Relaxed surfaces of Fe2Mo3O12 (Pbcn)

Miller indices refer to the conventional cell with roughly a = 12.9 Å, b = 9.3 Å, c = 9.4 Å. A slab's termination, or an adsorbate's site, needn't be the most stable one. Unless it was free, the lattice is the bulk crystal's, which may come from another functional.

A (100) slab with Cl added as an adsorbate (ClFe8Mo12O48, net moment 1 μB), relaxed in r2SCAN with the first 34 atoms held:
69
Lattice="9.2994 0 0 0 9.3649 0 0 0 27.182" pbc="T T F"
O 3.1 0.317 5.973
O 6.192 4.996 5.97
O 3.477 2.968 6.968
O 5.824 7.649 6.965
O 5.602 0.963 7.213
Mo 3.819 1.217 7.204
O 3.695 5.648 7.217
Mo 5.479 5.899 7.203
O 0.894 3.103 7.746
O 8.405 7.788 7.749
Fe 2.453 4.343 7.802
Fe 6.845 9.024 7.801
O 8.183 1.072 8.031
O 1.112 5.753 8.031
O 3.148 0.704 8.784
O 6.154 5.386 8.781
Mo 9.113 2.301 8.887
Mo 0.186 6.983 8.889
O 8.033 3.477 9.634
O 2.916 4.089 9.633
O 1.269 8.157 9.634
O 6.378 8.77 9.63
O 0.796 1.536 10.141
O 8.502 6.22 10.143
Fe 2.316 0.261 10.473
Fe 6.983 4.943 10.473
O 5.464 3.695 10.921
O 3.834 8.379 10.927
Mo 3.724 3.498 11.11
Mo 5.574 8.18 11.11
O 3.335 1.798 11.346
O 5.962 6.48 11.344
O 3.16 4.456 12.469
O 6.144 9.137 12.468
O 7.815 4.469 12.193
O 1.503 9.12 12.21
O 7.935 1.831 13.4
O 1.274 6.481 13.392
Mo 8.311 3.557 13.618
Mo 0.935 8.198 13.586
O 8.499 8.41 13.759
O 0.772 3.763 13.888
Fe 6.993 0.276 14.196
Fe 2.311 4.936 14.192
O 3.778 6.333 14.449
O 5.415 1.49 14.57
O 7.4 4.156 14.972
O 5.96 8.122 15.018
O 3.543 3.567 15.072
O 1.744 8.829 15.05
Mo 4.803 6.999 15.717
Mo 4.556 2.354 15.829
O 7.799 0.676 15.93
O 1.624 5.339 15.988
O 5.627 5.669 16.519
O 3.543 1.195 16.68
O 3.775 7.86 16.889
Fe 2.231 9.045 16.872
O 5.783 3.056 16.956
O 8.197 5.777 17.123
Fe 7.01 4.442 17.163
O 8.455 3.197 17.275
Mo 8.534 1.395 17.393
Mo 0.729 5.892 17.415
O 0.969 0.922 17.516
O 1.153 7.61 17.642
O 7.684 0.864 18.746
O 1.229 5.014 18.758
Cl 6.562 4.662 19.286

A (100) slab with Cl added as an adsorbate (ClFe8Mo12O48, net moment 1 μB), relaxed in r2SCAN with the first 34 atoms held:
69
Lattice="9.2994 0 0 0 9.3649 0 0 0 27.182" pbc="T T F"
O 3.1 0.317 5.973
O 6.192 4.996 5.97
O 3.477 2.968 6.968
O 5.824 7.649 6.965
O 5.602 0.963 7.213
Mo 3.819 1.217 7.204
O 3.695 5.648 7.217
Mo 5.479 5.899 7.203
O 0.894 3.103 7.746
O 8.405 7.788 7.749
Fe 2.453 4.343 7.802
Fe 6.845 9.024 7.801
O 8.183 1.072 8.031
O 1.112 5.753 8.031
O 3.148 0.704 8.784
O 6.154 5.386 8.781
Mo 9.113 2.301 8.887
Mo 0.186 6.983 8.889
O 8.033 3.477 9.634
O 2.916 4.089 9.633
O 1.269 8.157 9.634
O 6.378 8.77 9.63
O 0.796 1.536 10.141
O 8.502 6.22 10.143
Fe 2.316 0.261 10.473
Fe 6.983 4.943 10.473
O 5.464 3.695 10.921
O 3.834 8.379 10.927
Mo 3.724 3.498 11.11
Mo 5.574 8.18 11.11
O 3.335 1.798 11.346
O 5.962 6.48 11.344
O 3.16 4.456 12.469
O 6.144 9.137 12.468
O 7.811 4.436 12.216
O 1.48 9.143 12.21
O 1.345 6.458 13.22
O 8.039 1.769 13.327
Mo 8.433 3.472 13.545
Mo 0.926 8.133 13.533
O 0.874 3.665 13.662
O 8.482 8.324 13.732
Fe 6.995 0.237 14.18
Fe 2.324 4.949 14.199
O 5.498 1.543 14.5
O 3.902 6.186 14.487
O 3.422 3.449 14.987
O 5.909 8.159 15.036
O 1.743 8.69 15.026
O 7.69 4.066 15.064
O 1.615 5.342 15.597
Mo 4.49 2.286 15.743
Mo 4.858 6.943 15.757
O 7.83 0.68 15.88
O 3.562 1.027 16.574
O 5.842 5.73 16.586
Fe 7.143 4.284 16.849
Fe 2.253 8.968 16.81
O 5.574 3.089 16.895
O 3.768 7.724 16.917
O 0.997 0.902 17.422
Mo 8.517 1.174 17.45
O 8.332 5.627 17.618
O 8.149 2.919 17.73
O 1.177 7.609 17.742
O 1.619 4.939 18.528
Mo 0.478 6.168 18.484
O 7.83 0.226 18.671
Cl 9.223 6.634 20.611

A (100) slab with F added as an adsorbate (FFe8Mo12O48, net moment 1 μB), relaxed in r2SCAN with the first 34 atoms held:
69
Lattice="9.2994 0 0 0 9.3649 0 0 0 27.182" pbc="T T F"
O 3.1 0.317 5.973
O 6.192 4.996 5.97
O 3.477 2.968 6.968
O 5.824 7.649 6.965
O 5.602 0.963 7.213
Mo 3.819 1.217 7.204
O 3.695 5.648 7.217
Mo 5.479 5.899 7.203
O 0.894 3.103 7.746
O 8.405 7.788 7.749
Fe 2.453 4.343 7.802
Fe 6.845 9.024 7.801
O 8.183 1.072 8.031
O 1.112 5.753 8.031
O 3.148 0.704 8.784
O 6.154 5.386 8.781
Mo 9.113 2.301 8.887
Mo 0.186 6.983 8.889
O 8.033 3.477 9.634
O 2.916 4.089 9.633
O 1.269 8.157 9.634
O 6.378 8.77 9.63
O 0.796 1.536 10.141
O 8.502 6.22 10.143
Fe 2.316 0.261 10.473
Fe 6.983 4.943 10.473
O 5.464 3.695 10.921
O 3.834 8.379 10.927
Mo 3.724 3.498 11.11
Mo 5.574 8.18 11.11
O 3.335 1.798 11.346
O 5.962 6.48 11.344
O 3.16 4.456 12.469
O 6.144 9.137 12.468
O 7.875 4.44 12.142
O 1.51 9.131 12.229
O 7.893 1.841 13.402
O 1.315 6.497 13.409
Mo 8.342 3.542 13.574
Mo 0.963 8.21 13.617
O 0.787 3.718 13.834
O 8.534 8.456 13.841
Fe 6.942 0.265 14.224
Fe 2.337 4.923 14.221
O 5.293 1.397 14.596
O 3.862 6.202 14.571
O 7.419 4.271 14.893
O 6.018 8.045 15.023
O 3.435 3.483 15.089
O 1.813 8.808 15.073
Mo 4.898 6.932 15.803
O 7.613 0.833 15.941
Mo 4.465 2.287 15.864
O 1.538 5.329 15.946
O 5.773 5.661 16.668
O 3.474 1.166 16.815
Fe 7.167 4.298 16.834
O 5.693 3.06 16.903
O 3.856 7.839 16.909
Fe 2.232 9.009 16.912
O 8.292 3.132 17.151
O 8.277 5.672 17.361
O 0.795 0.846 17.457
Mo 0.792 5.848 17.476
Mo 8.315 0.846 17.585
O 1.284 7.563 17.72
O 7.961 8.642 18.072
O 1.406 4.916 18.736
F 7.571 1.666 19.08

A (100) slab with F added as an adsorbate (FFe8Mo12O48, net moment 1 μB), relaxed in r2SCAN with the first 34 atoms held:
69
Lattice="9.2994 0 0 0 9.3649 0 0 0 27.182" pbc="T T F"
O 3.1 0.317 5.973
O 6.192 4.996 5.97
O 3.477 2.968 6.968
O 5.824 7.649 6.965
O 5.602 0.963 7.213
Mo 3.819 1.217 7.204
O 3.695 5.648 7.217
Mo 5.479 5.899 7.203
O 0.894 3.103 7.746
O 8.405 7.788 7.749
Fe 2.453 4.343 7.802
Fe 6.845 9.024 7.801
O 8.183 1.072 8.031
O 1.112 5.753 8.031
O 3.148 0.704 8.784
O 6.154 5.386 8.781
Mo 9.113 2.301 8.887
Mo 0.186 6.983 8.889
O 8.033 3.477 9.634
O 2.916 4.089 9.633
O 1.269 8.157 9.634
O 6.378 8.77 9.63
O 0.796 1.536 10.141
O 8.502 6.22 10.143
Fe 2.316 0.261 10.473
Fe 6.983 4.943 10.473
O 5.464 3.695 10.921
O 3.834 8.379 10.927
Mo 3.724 3.498 11.11
Mo 5.574 8.18 11.11
O 3.335 1.798 11.346
O 5.962 6.48 11.344
O 3.16 4.456 12.469
O 6.144 9.137 12.468
O 7.811 4.432 12.216
O 1.475 9.143 12.206
O 1.342 6.456 13.212
O 8.04 1.766 13.33
Mo 8.434 3.469 13.544
Mo 0.925 8.13 13.527
O 0.876 3.662 13.659
O 8.481 8.319 13.732
Fe 6.994 0.234 14.179
Fe 2.321 4.948 14.198
O 5.497 1.544 14.493
O 3.898 6.176 14.487
O 3.415 3.44 14.982
O 5.898 8.157 15.03
O 1.746 8.684 15.018
O 7.694 4.063 15.064
O 1.609 5.339 15.595
Mo 4.488 2.282 15.738
Mo 4.854 6.938 15.755
O 7.824 0.67 15.881
O 3.567 1.019 16.571
O 5.844 5.73 16.584
Fe 7.141 4.281 16.847
Fe 2.253 8.964 16.803
O 5.569 3.092 16.887
O 3.763 7.716 16.918
O 1.001 0.906 17.404
Mo 8.52 1.167 17.447
O 8.341 5.614 17.612
O 8.14 2.908 17.73
O 1.168 7.614 17.737
O 1.627 4.958 18.543
Mo 0.474 6.174 18.487
O 7.851 0.209 18.67
F 0.006 6.56 20.223

A (100) slab with Cl added as an adsorbate (ClFe8Mo12O48, net moment 1 μB), relaxed in HSE06+D4 with the first 34 atoms held:
69
Lattice="9.2994 0 0 0 9.3649 0 0 0 27.182" pbc="T T F"
O 3.1 0.317 5.973
O 6.192 4.996 5.97
O 3.477 2.968 6.968
O 5.824 7.649 6.965
O 5.602 0.963 7.213
Mo 3.819 1.217 7.204
O 3.695 5.648 7.217
Mo 5.479 5.899 7.203
O 0.894 3.103 7.746
O 8.405 7.788 7.749
Fe 2.453 4.343 7.802
Fe 6.845 9.024 7.801
O 8.183 1.072 8.031
O 1.112 5.753 8.031
O 3.148 0.704 8.784
O 6.154 5.386 8.781
Mo 9.113 2.301 8.887
Mo 0.186 6.983 8.889
O 8.033 3.477 9.634
O 2.916 4.089 9.633
O 1.269 8.157 9.634
O 6.378 8.77 9.63
O 0.796 1.536 10.141
O 8.502 6.22 10.143
Fe 2.316 0.261 10.473
Fe 6.983 4.943 10.473
O 5.464 3.695 10.921
O 3.834 8.379 10.927
Mo 3.724 3.498 11.11
Mo 5.574 8.18 11.11
O 3.335 1.798 11.346
O 5.962 6.48 11.344
O 3.16 4.456 12.469
O 6.144 9.137 12.468
O 7.823 4.452 12.205
O 1.531 9.105 12.207
O 1.263 6.494 13.416
O 7.937 1.892 13.464
Mo 8.3 3.591 13.639
Mo 0.934 8.202 13.566
O 8.513 8.429 13.679
O 0.723 3.797 13.904
Fe 6.989 0.242 14.208
Fe 2.348 4.956 14.196
O 3.791 6.333 14.408
O 5.4 1.43 14.548
O 5.989 8.072 14.949
O 3.533 3.515 14.97
O 7.343 4.247 14.973
O 1.7 8.839 15.027
Mo 4.806 7.013 15.667
Mo 4.527 2.326 15.761
O 7.816 0.565 15.918
O 1.736 5.301 16
O 5.598 5.725 16.504
O 3.511 1.214 16.647
O 5.732 3.068 16.822
O 3.81 7.91 16.81
Fe 2.241 9.056 16.843
Fe 7.09 4.438 16.889
O 8.306 5.806 16.961
O 8.515 3.1 17.072
Mo 8.545 1.346 17.341
Mo 0.788 5.884 17.37
O 0.956 0.858 17.541
O 1.241 7.572 17.626
O 7.654 0.957 18.7
O 1.165 4.995 18.73
Cl 6.775 4.601 19.025

A (100) slab with F added as an adsorbate (FFe8Mo12O48, net moment 1 μB), relaxed in HSE06+D4 with the first 34 atoms held:
69
Lattice="9.2994 0 0 0 9.3649 0 0 0 27.182" pbc="T T F"
O 3.1 0.317 5.973
O 6.192 4.996 5.97
O 3.477 2.968 6.968
O 5.824 7.649 6.965
O 5.602 0.963 7.213
Mo 3.819 1.217 7.204
O 3.695 5.648 7.217
Mo 5.479 5.899 7.203
O 0.894 3.103 7.746
O 8.405 7.788 7.749
Fe 2.453 4.343 7.802
Fe 6.845 9.024 7.801
O 8.183 1.072 8.031
O 1.112 5.753 8.031
O 3.148 0.704 8.784
O 6.154 5.386 8.781
Mo 9.113 2.301 8.887
Mo 0.186 6.983 8.889
O 8.033 3.477 9.634
O 2.916 4.089 9.633
O 1.269 8.157 9.634
O 6.378 8.77 9.63
O 0.796 1.536 10.141
O 8.502 6.22 10.143
Fe 2.316 0.261 10.473
Fe 6.983 4.943 10.473
O 5.464 3.695 10.921
O 3.834 8.379 10.927
Mo 3.724 3.498 11.11
Mo 5.574 8.18 11.11
O 3.335 1.798 11.346
O 5.962 6.48 11.344
O 3.16 4.456 12.469
O 6.144 9.137 12.468
O 7.881 4.411 12.127
O 1.502 9.12 12.217
O 7.898 1.854 13.441
O 1.312 6.521 13.422
Mo 8.344 3.548 13.562
Mo 0.965 8.221 13.605
O 0.773 3.731 13.815
O 8.554 8.474 13.839
Fe 6.94 0.263 14.21
Fe 2.336 4.922 14.213
O 5.292 1.391 14.595
O 3.869 6.195 14.562
O 7.429 4.302 14.846
O 3.434 3.458 15.042
O 6.022 8.023 14.962
O 1.825 8.831 15.029
Mo 4.46 2.294 15.832
Mo 4.908 6.941 15.759
O 1.56 5.303 15.942
O 7.574 0.781 15.975
O 5.782 5.702 16.634
O 3.472 1.194 16.792
O 5.666 3.098 16.837
Fe 7.176 4.326 16.787
O 3.891 7.873 16.845
Fe 2.254 9.02 16.866
O 8.274 3.171 17.096
O 8.31 5.692 17.304
O 0.77 0.817 17.412
Mo 0.809 5.853 17.44
Mo 8.31 0.76 17.575
O 1.327 7.55 17.657
O 8.001 8.57 18.071
O 1.391 4.937 18.708
F 7.562 1.633 19.021

A (100) slab with F added as an adsorbate (FFe8Mo12O48, net moment 1 μB), relaxed in HSE06+D4 with the first 34 atoms held:
69
Lattice="9.2994 0 0 0 9.3649 0 0 0 27.182" pbc="T T F"
O 3.1 0.317 5.973
O 6.192 4.996 5.97
O 3.477 2.968 6.968
O 5.824 7.649 6.965
O 5.602 0.963 7.213
Mo 3.819 1.217 7.204
O 3.695 5.648 7.217
Mo 5.479 5.899 7.203
O 0.894 3.103 7.746
O 8.405 7.788 7.749
Fe 2.453 4.343 7.802
Fe 6.845 9.024 7.801
O 8.183 1.072 8.031
O 1.112 5.753 8.031
O 3.148 0.704 8.784
O 6.154 5.386 8.781
Mo 9.113 2.301 8.887
Mo 0.186 6.983 8.889
O 8.033 3.477 9.634
O 2.916 4.089 9.633
O 1.269 8.157 9.634
O 6.378 8.77 9.63
O 0.796 1.536 10.141
O 8.502 6.22 10.143
Fe 2.316 0.261 10.473
Fe 6.983 4.943 10.473
O 5.464 3.695 10.921
O 3.834 8.379 10.927
Mo 3.724 3.498 11.11
Mo 5.574 8.18 11.11
O 3.335 1.798 11.346
O 5.962 6.48 11.344
O 3.16 4.456 12.469
O 6.144 9.137 12.468
O 7.821 4.43 12.198
O 1.465 9.137 12.194
O 1.346 6.485 13.233
O 8.036 1.79 13.325
Mo 8.431 3.481 13.522
Mo 0.93 8.148 13.519
O 0.853 3.675 13.647
O 8.503 8.341 13.735
Fe 6.999 0.246 14.165
Fe 2.326 4.95 14.19
O 5.485 1.545 14.481
O 3.927 6.178 14.491
O 3.413 3.423 14.948
O 7.681 4.094 15.009
O 5.911 8.154 15.002
O 1.766 8.723 14.972
O 1.635 5.324 15.58
Mo 4.492 2.298 15.706
Mo 4.87 6.958 15.732
O 7.811 0.696 15.869
O 3.588 1.059 16.564
O 5.853 5.776 16.581
O 5.566 3.133 16.819
Fe 7.145 4.318 16.795
Fe 2.268 9.012 16.757
O 3.778 7.753 16.858
O 0.993 0.95 17.327
Mo 8.527 1.212 17.4
O 8.375 5.659 17.524
O 8.143 2.942 17.665
O 1.183 7.649 17.675
Mo 0.488 6.216 18.402
O 1.629 5.01 18.473
O 7.884 0.276 18.632
F 0.002 6.596 20.125
